Relaxed structures: amorphous SiO2/HfO2 with an oxide layer of 75% Nb and 25% Sm

Each slab has the added oxide between SiO2 below and HfO2 above. Learned potentials melted, quenched and relaxed it. DFT then relaxed only its middle, for up to 12 steps.

A slab (Hf24Nb6O114Si24Sm2), relaxed in r2SCAN:
170
Lattice="10.5 0 0 0 10.5 0 0 0 30" pbc="T T F"
O 6.88 1.986 5.438
O 9.453 3.037 5.427
O 0.9 5.006 5.531
O 8.8 5.603 5.652
O 7.811 8.13 5.673
O 8.746 0.333 5.811
O 3.539 5.602 5.829
O 6.226 5.941 5.931
Si 8.409 1.913 6.014
Si 9.922 4.499 6.047
O 1.839 7.519 6.042
O 4.389 0.881 6.09
O 4.967 3.49 6.136
Si 2.026 5.938 6.295
Si 7.684 6.596 6.274
O 2.057 10.131 6.342
Si 5.539 1.998 6.361
Si 4.941 5.082 6.447
O 10.185 8.838 6.36
Si 8.664 9.329 6.421
Si 1.22 8.806 6.784
Si 3.386 0.126 7.132
O 8.416 2.32 7.585
O 10.035 4.465 7.676
O 3.985 9.291 7.817
O 5.978 1.661 7.906
O 1.813 5.718 7.896
O 7.998 6.759 7.889
O 8.048 9.364 7.941
O 4.933 5.23 8.051
O 3.024 1.074 8.375
O 1.264 8.725 8.406
O 1.68 3.224 8.473
Si 0.859 4.606 8.59
O 5.887 7.891 8.6
Si 7.259 2.281 8.7
Si 7.469 8.053 8.741
Si 4.512 8.521 9.118
Si 2.825 2.385 9.23
O 6.755 3.705 9.296
Si 5.272 4.381 9.375
O 4.167 3.217 9.492
O 3.587 7.32 9.679
O 7.861 1.37 9.891
Si 0.608 8.977 9.893
O 9.969 10.17 9.922
O 0.63 4.914 10.158
O 7.821 8.113 10.292
O 4.808 9.531 10.366
O 10.333 7.654 10.468
O 2.359 1.808 10.639
O 5.144 5.372 10.639
Si 9.178 0.87 10.667
O 10.235 2.042 10.969
Si 3.994 6.459 11.007
O 1.749 9.386 10.964
Si 8.925 7.406 11.255
O 2.704 5.73 11.585
Si 1.199 2.087 11.697
Si 1.244 5.044 11.684
O 8.444 5.955 11.687
Si 4.808 9.126 11.939
O 4.619 7.517 12.071
O 8.569 0.439 12.162
O 1.458 3.541 12.303
Si 1.982 9.862 12.523
O 8.787 8.361 12.627
O 6.251 9.535 12.567
O 1.339 0.864 12.744
O 0.297 5.779 12.715
O 3.616 9.899 12.719
Si 7.812 9.654 12.887
O 9.253 3.175 13.43
Hf 8.969 5.196 13.465
O 1.253 8.92 13.57
O 7.118 5.289 14.201
Nb 8.761 1.656 14.399
O 8.062 10.029 14.428
O 7.006 2.027 14.712
Sm 10.177 8.81 14.982
O 9.693 6.362 15.057
O 10.176 0.689 15.334
O 4.134 4.434 15.41
O 5.44 7.531 15.441
Hf 5.772 5.665 15.533
O 9.001 2.733 16.092
O 4.824 1.769 16.228
O 1.8 1.994 16.214
Nb 3.436 2.961 16.346
Sm 5.673 9.55 16.33
O 0.882 7.776 16.648
Hf 6.857 2.501 16.741
O 1.454 4.718 16.687
Nb 0.085 5.948 16.738
Nb 0.028 1.92 17.039
O 6.631 4.532 17.007
O 7.33 0.637 17.155
O 7.388 8.284 17.171
O 3.568 8.97 17.213
O 9.159 5.281 17.645
O 10.078 0.615 18.16
O 3.48 3.306 18.161
Nb 2.34 8.094 18.18
O 0.627 3.055 18.525
O 3.288 6.256 18.486
O 5.909 2.415 18.635
O 8.305 2.782 18.623
O 0.806 6.353 18.695
O 5.991 6.443 18.685
O 5.8 9.765 18.743
Hf 2.068 4.649 18.938
O 1.354 9.454 18.867
Hf 7.463 4.831 18.985
Nb 7.108 8.143 18.957
Hf 7.377 0.897 19.21
O 8.407 9.442 19.517
O 8.319 6.766 19.571
O 3.448 8.193 19.996
O 3.559 1.093 20.067
Hf 4.641 2.744 20.151
Hf 9.915 2.77 20.227
Hf 4.61 6.343 20.15
Hf 10.327 10.023 20.169
Hf 10.083 6.257 20.326
Hf 4.502 9.904 20.325
O 3.527 4.526 20.369
O 8.875 4.516 20.436
O 8.827 1.13 20.562
O 6.079 4.598 20.554
O 0.808 1.18 20.739
O 0.876 4.593 20.658
O 5.945 8.076 20.715
O 6.026 1.028 20.757
O 0.367 8.087 20.778
O 4.849 2.842 22.361
O 10.098 2.837 22.353
O 4.849 6.342 22.36
O 10.097 6.34 22.353
O 4.85 9.844 22.361
O 10.099 9.842 22.357
O 2.129 2.843 22.548
O 7.378 2.844 22.555
O 2.128 6.341 22.553
O 7.378 6.345 22.56
O 2.13 9.841 22.552
O 7.38 9.846 22.555
Hf 1.014 1.091 22.834
Hf 6.264 1.095 22.844
Hf 1.016 4.59 22.835
Hf 6.266 4.594 22.845
Hf 1.016 8.091 22.837
Hf 6.267 8.096 22.843
Hf 3.6 2.841 23.944
Hf 8.854 2.842 23.942
Hf 3.603 6.341 23.945
Hf 8.856 6.342 23.945
Hf 3.602 9.841 23.944
Hf 8.853 9.844 23.944
O 4.9 1.092 24.321
O 10.152 1.093 24.313
O 4.901 4.593 24.319
O 10.152 4.59 24.31
O 4.9 8.091 24.317
O 10.152 8.087 24.313
O 2.457 1.094 24.36
O 7.709 1.095 24.369
O 2.457 4.591 24.366
O 7.711 4.593 24.371
O 2.458 8.092 24.366
O 7.71 8.098 24.37

A slab (Hf24Nb6O114Si24Sm2), relaxed in r2SCAN:
170
Lattice="10.5 0 0 0 10.5 0 0 0 30" pbc="T T F"
O 8.882 0.385 5.179
O 0.942 1.291 5.272
O 3.593 0.827 5.406
O 0.524 9.231 5.401
O 6.196 0.616 5.491
O 0.556 6.672 5.633
Si 10.387 0.167 5.759
O 2.601 3.229 5.914
Si 7.65 1.052 6.025
Si 2.325 1.642 6.015
O 7.774 2.646 5.972
O 9.667 4.363 6.13
O 2.803 8.039 6.138
O 5.389 7.23 6.321
Si 1.197 8.036 6.254
Si 4.857 0.524 6.389
O 7.023 5.058 6.395
O 4.294 5.002 6.726
Si 0.125 5.529 6.7
Si 8.195 3.984 6.751
Si 5.708 5.776 6.982
Si 4.173 8.086 6.998
Si 2.924 4.26 7.129
O 4.696 9.592 7.091
O 10.269 0.291 7.369
O 1.544 5.079 7.36
O 7.701 0.554 7.577
O 2.305 1.253 7.618
O 4.858 1.587 7.647
O 9.619 6.216 7.793
O 0.794 8.129 7.851
O 8.339 3.732 8.348
O 8.791 8.791 8.273
Si 8.999 10.402 8.279
Si 3.509 1.893 8.525
O 3.242 3.494 8.534
O 3.883 7.493 8.492
Si 9.894 7.629 8.53
O 5.988 5.991 8.57
Si 4.913 6.741 9.539
O 9.269 0.412 9.78
Si 8.497 4.215 9.891
O 3.464 1.256 9.957
O 10.123 4.463 10.099
O 10.21 7.189 10.07
O 7.766 5.534 10.38
O 4.113 5.652 10.447
O 5.545 7.694 10.741
Si 0.097 5.808 10.842
O 8.032 3.031 10.918
O 5.67 1.916 11.232
O 1.657 5.823 11.162
O 4.737 9.931 11.238
Si 4.34 0.993 11.267
O 8.459 8.828 11.254
Si 8.996 10.304 11.255
Si 3.141 6.047 11.675
Si 7.147 2.098 11.863
Sm 7.55 7.051 11.912
O 7.91 0.7 12.041
Si 4.766 8.553 12.087
O 10.396 10.352 12.148
O 3.425 7.567 12.178
O 9.875 5.772 12.325
O 3.386 1.423 12.483
O 3.375 5.055 12.941
O 5.926 8.239 13.237
O 6.944 2.585 13.428
O 10.472 7.979 13.412
O 4.067 9.61 13.6
Si 10.409 9.575 13.552
Si 9.914 6.51 13.767
O 8.353 6.555 14.135
Hf 2.846 0.691 14.208
Si 3.458 4.143 14.235
O 2.364 2.921 14.361
O 1.221 9.92 14.444
O 9.227 10.079 14.524
O 4.955 3.774 14.598
O 6.59 0.392 14.98
O 0.332 5.891 14.96
Nb 5.234 9.341 15.112
Nb 6.236 2.393 15.172
O 4.435 1.308 15.269
O 2.889 4.863 15.649
O 4.917 7.49 15.637
O 7.274 4.058 15.748
O 10.364 3.139 15.848
O 7.213 8.809 15.78
O 3.277 9.741 15.883
Sm 7.204 6.571 16.072
Nb 8.258 10.356 16.136
O 1.896 1.195 16.163
O 8.032 1.841 16.18
Nb 1.606 3.173 16.244
O 10.029 8.061 16.641
Hf 1.222 9.556 16.593
Hf 3.749 6.332 16.757
Nb 0.315 6.393 16.841
O 1.983 7.444 16.796
Nb 8.601 3.546 17.047
O 9.1 5.431 17.03
O 10.039 0.061 17.16
O 5.464 2.208 17.226
O 5.246 9.76 17.182
Hf 3.844 0.808 17.297
O 5.524 5.589 17.28
O 1.128 4.558 17.645
O 7.69 0.002 18.039
O 2.61 2.516 18.007
O 7.308 7.579 18.247
O 2.317 9.992 18.316
O 7.388 3.856 18.413
O 9.744 2.535 18.468
O 3.398 5.986 18.69
O 0.182 6.658 18.967
Hf 6.078 9.421 18.988
Hf 5.999 2.525 19.143
Hf 5.922 5.953 19.198
O 4.864 0.687 19.337
Hf 1.066 2.879 19.264
Hf 9.226 0.587 19.418
Hf 8.946 7.599 19.546
O 5.055 7.757 19.567
O 10.301 9.231 19.632
O 5.022 4.164 19.721
Hf 1.917 6.045 19.949
O 0.791 1.103 20.067
O 7.683 1.809 20.078
O 7.785 5.997 20.117
O 7.838 9.335 20.125
Hf 1.653 9.71 20.178
O 1.376 4.259 20.552
O 2.389 7.873 20.59
O 5.651 2.435 21.303
O 5.549 9.489 21.274
O 5.559 6 21.365
O 9.129 0.566 21.679
O 9.109 7.633 21.652
Hf 4.509 7.705 21.692
O 8.974 4.111 21.802
O 3.182 5.839 21.782
O 3.038 9.881 21.762
Hf 4.661 0.763 21.921
O 3.296 2.441 21.871
Hf 4.665 4.159 21.895
Hf 7.566 2.45 22.114
Hf 7.566 5.954 22.114
Hf 7.566 9.451 22.117
O 6.676 0.701 22.739
O 6.678 4.202 22.732
O 6.676 7.701 22.741
O 0.651 2.441 22.77
O 0.651 5.947 22.773
O 0.65 9.445 22.782
Hf 10.088 0.699 23.487
Hf 10.09 4.2 23.474
Hf 10.088 7.7 23.482
O 3.729 0.697 23.66
Hf 2.402 2.446 23.707
O 3.731 4.201 23.659
Hf 2.403 5.948 23.709
O 3.733 7.7 23.67
Hf 2.403 9.445 23.712
O 8.874 2.449 23.833
O 8.872 5.943 23.829
O 8.872 9.445 23.84
O 1.363 4.194 24.547
O 1.363 0.7 24.556
O 1.362 7.694 24.554

A slab (Hf24Nb6O114Si24Sm2), relaxed in r2SCAN:
170
Lattice="10.5 0 0 0 10.5 0 0 0 30" pbc="T T F"
O 8.595 2.858 5.341
O 0.786 3.398 5.517
O 10.207 0.818 5.606
O 5.875 2.416 5.663
O 2.65 5.409 5.68
O 3.262 2.797 5.816
Si 10.053 2.413 5.944
O 3.583 8.041 5.889
O 1.741 9.798 5.882
O 4.184 0.282 6.102
Si 7.246 3.088 6.242
Si 2.167 3.931 6.221
Si 4.482 1.883 6.347
O 9.866 8.601 6.3
Si 0.245 10.005 6.416
O 7.181 4.684 6.525
O 5.073 6.066 6.454
Si 3.532 6.531 6.493
O 7.477 7.368 6.491
Si 3.209 9.513 6.477
Si 6.567 6.095 7.028
Si 8.673 8.107 7.324
O 10.048 2.59 7.554
O 7.49 2.323 7.652
O 4.572 2.184 7.936
O 2.063 4.099 7.855
O 2.935 6.519 8.014
O 0.291 10.341 8.006
O 3.147 9.309 8.079
O 8.343 9.506 8.118
Si 8.811 2.454 8.574
O 6.499 6.269 8.649
O 8.938 7.068 8.593
Si 2.335 5.307 8.926
Si 9.527 10.202 9.016
O 8.954 3.859 9.315
O 4.873 0.186 9.542
O 9.014 1.159 9.502
Si 4.874 1.801 9.457
O 0.8 5.436 9.561
Si 7.777 6.643 9.65
Si 3.71 9.567 9.598
O 6.249 2.37 10.112
O 3.408 5.222 10.111
Si 9.951 4.775 10.21
O 4.416 8.258 10.241
O 9.773 9.328 10.339
O 3.659 2.372 10.383
O 6.994 7.64 10.628
O 8.754 5.831 10.681
O 2.586 10.053 10.69
Si 5.538 7.787 11.306
O 10.271 3.998 11.572
Si 6.635 2.164 11.703
Si 3.491 5.559 11.699
O 7.074 0.626 11.884
Si 9.993 9.322 11.949
Si 3.736 2.621 11.988
O 4.91 6.399 11.966
O 7.731 3.203 12.191
O 2.248 6.428 12.175
Si 2.148 10.496 12.193
O 0.527 0.049 12.27
O 0.281 7.99 12.33
O 3.353 4.113 12.389
O 5.22 2.286 12.509
O 5.926 8.797 12.512
O 2.67 1.546 12.64
O 8.616 9.349 12.796
Si 7.088 9.899 12.921
Nb 9.012 4.46 13.033
Si 1.016 6.824 13.158
O 7.667 5.68 13.402
O 10.431 5.707 13.5
O 2.822 9.77 13.464
O 6.67 10.327 14.421
O 9.34 3.412 14.541
O 4.812 4.842 14.493
Hf 6.089 6.286 14.513
O 1.7 7.328 14.531
Hf 2.885 0.919 14.885
O 4.692 7.792 14.937
O 1.078 1.709 15.149
O 3.949 2.435 15.272
O 7.142 7.95 15.458
Nb 2.951 8.356 15.484
O 4.232 10.07 15.826
Nb 10.418 2.884 16.037
Nb 6.056 9.366 15.998
O 1.78 9.89 15.967
Hf 5.014 3.888 16.201
O 6.499 5.488 16.249
O 6.652 2.632 16.344
O 1.134 4.213 16.325
O 9.344 1.073 16.535
O 9.704 8.223 16.605
Hf 10.479 9.9 16.849
O 3.526 5.115 17.111
O 2.94 7.675 17.128
O 7.012 10.427 17.236
O 9 3.509 17.356
Sm 8.054 6.927 17.384
Nb 7.727 1.801 17.528
O 5.687 8.12 17.809
O 3.902 2.708 17.936
O 1.01 2.343 17.992
Nb 2.304 3.845 17.986
Hf 4.333 6.62 18.303
O 5.597 5.163 18.745
O 0.814 5.064 18.837
O 0.211 9.976 18.769
O 6.482 2 18.979
O 8.289 5.562 19.214
O 8.28 8.221 19.206
O 9.063 1.888 19.28
Hf 9.469 3.977 19.366
O 3.099 6.728 19.805
Hf 0.838 1.463 19.909
Hf 4.364 2.181 19.924
O 2.841 3.909 19.861
O 2.719 1.106 19.971
Sm 6.324 9.046 19.967
Hf 9.722 8.921 20.335
Hf 6.65 5.194 20.405
Hf 1.716 5.615 20.553
O 8.095 10.286 20.662
O 5.533 0.582 20.795
Hf 7.511 1.667 20.8
O 0.364 3.414 20.807
O 8.027 3.656 20.788
O 5.869 7.022 20.829
O 0.298 7.132 20.858
O 5.46 3.545 20.952
O 0.178 0.062 21.058
O 9.221 1.859 22.548
O 9.216 5.359 22.549
O 3.97 1.853 22.554
O 3.967 5.357 22.552
O 3.969 8.857 22.555
O 9.219 8.851 22.552
O 6.498 1.853 22.741
O 6.494 5.354 22.742
O 6.496 8.854 22.743
O 1.246 1.852 22.75
O 1.244 5.354 22.754
O 1.246 8.847 22.753
Hf 0.133 0.101 23.035
Hf 5.38 0.104 23.036
Hf 0.132 3.603 23.036
Hf 5.38 3.603 23.033
Hf 0.13 7.1 23.041
Hf 5.38 7.103 23.032
Hf 2.717 1.851 24.139
Hf 7.967 1.853 24.131
Hf 2.718 5.351 24.14
Hf 7.964 5.353 24.133
Hf 2.718 8.85 24.142
Hf 7.965 8.852 24.134
O 4.011 0.105 24.511
O 9.259 0.106 24.502
O 4.011 3.602 24.505
O 9.258 3.605 24.504
O 4.014 7.103 24.508
O 9.259 7.102 24.513
O 1.569 0.099 24.564
O 6.819 0.104 24.559
O 1.569 3.602 24.566
O 6.817 3.603 24.559
O 1.571 7.1 24.572
O 6.818 7.104 24.557

A slab (Hf24Nb6O114Si24Sm2), relaxed in r2SCAN:
170
Lattice="10.5 0 0 0 10.5 0 0 0 30" pbc="T T F"
O 2.804 2.815 5.408
O 8.186 3.61 5.389
O 4.209 0.537 5.619
O 5.684 2.677 5.555
O 9.304 6.249 5.646
O 0.268 4.088 5.729
O 7.726 0.898 5.773
O 0.856 7.983 5.83
Si 4.201 2.12 5.981
Si 7.235 2.443 6.064
Si 9.264 4.665 6.062
O 3.549 8.567 6.139
O 8.827 8.846 6.072
O 6.186 9.282 6.051
Si 1.425 3.113 6.3
Si 9.853 7.605 6.382
Si 4.667 9.713 6.439
Si 7.643 9.903 6.465
O 0.707 1.694 6.693
Si 2.077 8.446 6.814
O 1.689 9.894 7.419
O 4.124 2.274 7.587
O 8.797 4.752 7.617
O 7.365 2.613 7.686
O 1.978 3.761 7.685
Si 0.971 0.713 7.976
O 2.145 7.383 8.047
O 10.065 7.369 8.008
O 4.688 10.034 8.028
O 7.71 10.076 8.075
Si 2.926 2.761 8.554
Si 7.881 3.848 8.604
O 10.11 0.345 8.739
O 1.993 1.491 8.983
Si 0.854 7.152 9.011
O 6.585 4.535 9.265
Si 8.709 10.257 9.329
Si 4.739 10.066 9.616
O 8.887 3.449 9.818
O 3.47 3.632 9.773
O 1.029 5.753 9.83
O 8.588 8.77 10.006
O 4.754 1.098 10.182
O 6.657 6.88 10.245
O 0.728 8.26 10.198
O 6.084 9.399 10.171
O 3.52 9.293 10.335
O 8.237 0.761 10.505
Si 6.496 5.35 10.669
Si 7.161 8.338 10.672
Si 3.808 4.009 11.282
Si 8.954 3.863 11.39
O 5.072 5.019 11.371
Si 1.12 5.442 11.427
O 7.726 4.906 11.634
Si 4.856 1.33 11.798
O 10.377 4.504 11.792
Si 0.747 8.317 11.825
O 2.531 4.784 11.933
Si 7.949 1.213 12.042
Si 3.439 9.228 11.983
O 6.386 1.565 12.209
O 4.065 2.697 12.168
O 8.792 2.563 12.313
O 1.13 6.794 12.322
O 7.294 8.398 12.266
O 1.848 9.368 12.321
O 4.201 0.065 12.545
O 9.878 8.665 12.519
O 3.985 7.865 12.56
O 8.371 0.136 13.148
Si 8.471 9.018 13.2
Sm 3.526 6.474 14.152
O 8.291 8.391 14.641
O 5.626 6.719 14.681
O 5.904 9.774 15.286
O 2.958 8.011 15.64
Nb 6.559 8.048 15.582
O 3.226 0.917 15.723
O 6.194 2.529 15.761
O 3.871 4.689 15.869
O 0.236 7.373 16.104
Hf 5.14 0.973 16.169
O 7.694 6.225 16.234
O 9.886 4.766 16.467
Sm 6.17 4.523 16.583
Nb 1.796 8.093 17.021
O 1.129 9.994 17.034
O 10.014 1.526 17.107
Nb 9.202 6.894 17.101
O 5.742 7.798 17.249
O 8.175 8.643 17.207
Hf 2.211 1.302 17.32
O 1.519 3.208 17.34
Nb 3.019 4.519 17.537
O 2.036 6.027 17.481
Nb 9.882 3.424 17.627
O 4.053 2.276 17.792
O 5.343 0.06 17.959
Nb 9.757 10.218 17.993
O 8.051 3.681 18.184
O 4.762 4.872 18.382
O 10.314 8.384 18.494
O 2.7 8.214 18.634
O 8 0.139 18.666
Hf 6.468 8.996 18.668
O 9.231 6.16 18.773
O 2.707 0.692 19.221
O 10.24 3.878 19.482
O 10.349 0.405 19.576
Hf 4.795 1.233 19.617
O 2.7 4.172 19.635
O 6.112 2.799 19.817
O 7.659 7.864 19.937
O 5.087 8.033 19.925
Hf 8.159 4.144 20.207
Hf 4.68 4.211 20.339
Hf 9.951 7.522 20.395
O 6.211 10.487 20.42
O 6.479 5.279 20.522
O 1.143 6.321 20.626
Hf 2.806 7.741 20.565
Hf 8.114 0.528 20.688
O 1.033 8.872 20.814
Hf 1.665 0.322 20.876
Hf 1.205 4.136 20.897
O 8.661 2.42 21.145
Hf 6.293 7.141 21.123
O 1.068 2.23 21.21
O 3.983 2.398 21.169
O 4.037 6.022 21.244
O 9.044 5.771 21.255
O 9.034 9.379 21.287
O 3.442 9.565 21.256
O 2.411 0.636 22.842
O 7.662 0.63 22.842
O 2.407 4.125 22.838
O 7.658 4.133 22.842
O 2.413 7.631 22.837
O 7.661 7.629 22.843
O 4.94 0.63 23.033
O 10.188 0.63 23.04
O 4.936 4.128 23.035
O 10.186 4.131 23.038
O 4.939 7.631 23.039
O 10.188 7.629 23.032
Hf 3.821 2.378 23.326
Hf 9.074 2.379 23.326
Hf 3.825 5.879 23.322
Hf 9.072 5.88 23.326
Hf 3.826 9.381 23.323
Hf 9.074 9.379 23.326
Hf 1.16 0.629 24.427
Hf 6.409 0.629 24.426
Hf 1.159 4.128 24.425
Hf 6.407 4.128 24.426
Hf 1.16 7.628 24.421
Hf 6.411 7.629 24.429
O 2.453 2.381 24.801
O 7.701 2.382 24.797
O 2.454 5.878 24.792
O 7.703 5.881 24.801
O 2.454 9.381 24.793
O 7.704 9.379 24.799
O 0.011 2.38 24.853
O 5.26 2.379 24.852
O 0.013 5.882 24.851
O 5.262 5.879 24.85
O 0.013 9.377 24.852
O 5.263 9.383 24.854

A slab (Hf24Nb6O114Si24Sm2), relaxed in r2SCAN:
170
Lattice="10.5 0 0 0 10.5 0 0 0 30" pbc="T T F"
O 7.322 1.73 5.439
O 6.641 9.567 5.519
O 9.236 10.458 5.547
O 7.495 7.1 5.705
O 0.609 8.67 5.664
O 7.77 4.581 5.756
O 1.306 0.767 5.907
Si 7.697 0.242 5.991
O 10.034 6.24 5.97
O 4.83 7.526 6.106
O 2.22 6.694 6.164
Si 0.179 10.134 6.202
Si 7.357 3.101 6.345
Si 8.454 5.959 6.347
Si 6.352 8.117 6.25
O 3.028 2.708 6.378
O 4.219 4.967 6.467
Si 0.727 7.261 6.464
Si 3.73 6.478 6.731
O 5.844 3.1 6.963
Si 1.938 1.7 7.079
Si 4.263 3.494 7.133
O 8.655 2.882 7.274
O 7.672 0.173 7.625
O 6.643 8.289 7.833
O 0.143 10.117 7.832
O 0.671 2.4 7.88
O 8.443 6.073 7.98
O 0.541 7.594 8.065
O 2.887 0.908 8.166
O 3.634 6.554 8.328
Si 9.725 2.888 8.461
Si 7.491 9.409 8.634
O 3.903 3.24 8.726
Si 0.024 8.908 8.913
O 10.012 4.357 9.096
O 8.907 8.807 9.136
Si 3.53 1.81 9.397
Si 9.087 5.666 9.411
O 9.048 1.953 9.64
Si 3.83 6.19 9.907
O 6.594 9.69 9.89
O 4.779 1.048 10.053
O 5.249 5.44 10.065
O 6.785 3.301 10.205
O 0.724 9.293 10.273
O 2.634 5.173 10.367
O 7.837 5.587 10.431
O 10.059 6.584 10.361
O 2.556 2.353 10.56
Si 7.958 2.336 10.794
Si 6.495 4.78 10.812
Si 5.89 0.213 10.869
O 3.918 7.523 10.868
Si 2.394 3.822 11.264
O 7.107 1.118 11.457
O 0.864 3.703 11.75
O 8.767 3.146 11.915
Si 1.054 9.22 11.851
O 2.623 9.558 11.911
Si 9.985 6.762 11.974
Si 3.97 8.681 12.012
O 5.186 9.757 11.953
O 6.296 4.758 12.409
O 0.776 7.683 12.352
O 3.405 3.974 12.515
O 8.703 7.639 12.515
Si 10.052 3.751 12.671
O 9.838 5.375 12.835
O 0.29 10.308 12.764
O 4.021 8.172 13.545
O 2.637 1.748 13.652
O 10.244 2.78 13.971
Si 6.416 4.741 14.029
Hf 0.926 1.084 14.145
Nb 8.261 7.432 14.35
Nb 3.345 3.399 14.369
O 6.791 6.279 14.487
O 7.551 3.799 14.611
O 4.983 4.365 14.694
O 1.85 4.201 14.936
O 7.688 8.969 15.094
O 2.049 10.026 15.14
O 9.753 6.883 15.211
Nb 3.536 8.731 15.312
O 2.533 7.242 15.609
O 8.337 0.812 15.879
O 5.245 9.084 15.989
O 0.642 1.452 16.213
O 3.404 2.493 16.209
Sm 8.765 3.004 16.17
Nb 6.973 10.279 16.47
O 5.797 1.199 16.633
Hf 0.843 6.57 16.554
O 10.273 4.746 16.757
O 0.28 8.622 16.942
Hf 1.612 3.473 17.036
Nb 1.321 10.265 17.12
O 2.296 5.286 17.218
O 3.044 9.234 17.33
Hf 4.314 1.746 17.962
O 7.719 9.817 18.182
O 2.363 0.835 18.314
O 8.173 3.621 18.376
O 2.974 3.246 18.556
O 5.479 3.214 18.648
Sm 4.184 5.206 18.627
O 0.375 6.74 18.596
O 8.383 6.822 18.608
O 5.547 7.254 18.649
O 0.469 3.442 18.75
O 0.19 10.298 18.726
O 2.99 7.141 18.771
Hf 9.579 8.51 18.934
O 5.052 10.443 18.886
Hf 9.565 5.019 18.966
Nb 4.173 8.61 19.002
Hf 6.908 3.541 20.026
Hf 6.777 10.185 20.101
Hf 6.978 6.859 20.168
Hf 1.64 0.234 20.289
Hf 1.788 3.309 20.302
Hf 1.645 6.813 20.271
O 2.89 8.989 20.338
O 6.895 1.598 20.419
O 2.795 5.131 20.404
O 8.114 8.666 20.399
O 8.151 5.138 20.464
O 5.636 5.204 20.533
O 2.977 1.668 20.617
O 0.273 8.482 20.598
O 0.276 5.214 20.677
O 5.503 8.628 20.669
O 0.356 1.696 20.766
O 1.437 3.402 22.341
O 6.685 3.407 22.334
O 1.438 6.908 22.34
O 6.686 6.904 22.332
O 1.438 10.404 22.344
O 6.687 10.404 22.334
O 4.156 3.405 22.526
O 9.411 3.406 22.534
O 4.16 6.906 22.534
O 9.409 6.908 22.528
O 4.159 10.408 22.526
O 9.412 10.405 22.534
Hf 0.027 1.656 22.826
Hf 5.276 1.657 22.813
Hf 0.023 5.158 22.819
Hf 5.273 5.155 22.815
Hf 0.028 8.655 22.824
Hf 5.276 8.657 22.813
Hf 2.689 3.404 23.923
Hf 7.937 3.405 23.92
Hf 2.689 6.905 23.924
Hf 7.936 6.905 23.919
Hf 2.694 10.405 23.925
Hf 7.939 10.404 23.92
O 1.395 1.657 24.301
O 3.839 1.655 24.343
O 6.643 1.658 24.287
O 9.084 1.655 24.346
O 1.392 5.16 24.292
O 3.834 5.151 24.344
O 6.639 5.156 24.291
O 9.082 5.158 24.343
O 1.397 8.654 24.299
O 3.84 8.659 24.343
O 6.644 8.656 24.288
O 9.086 8.653 24.347
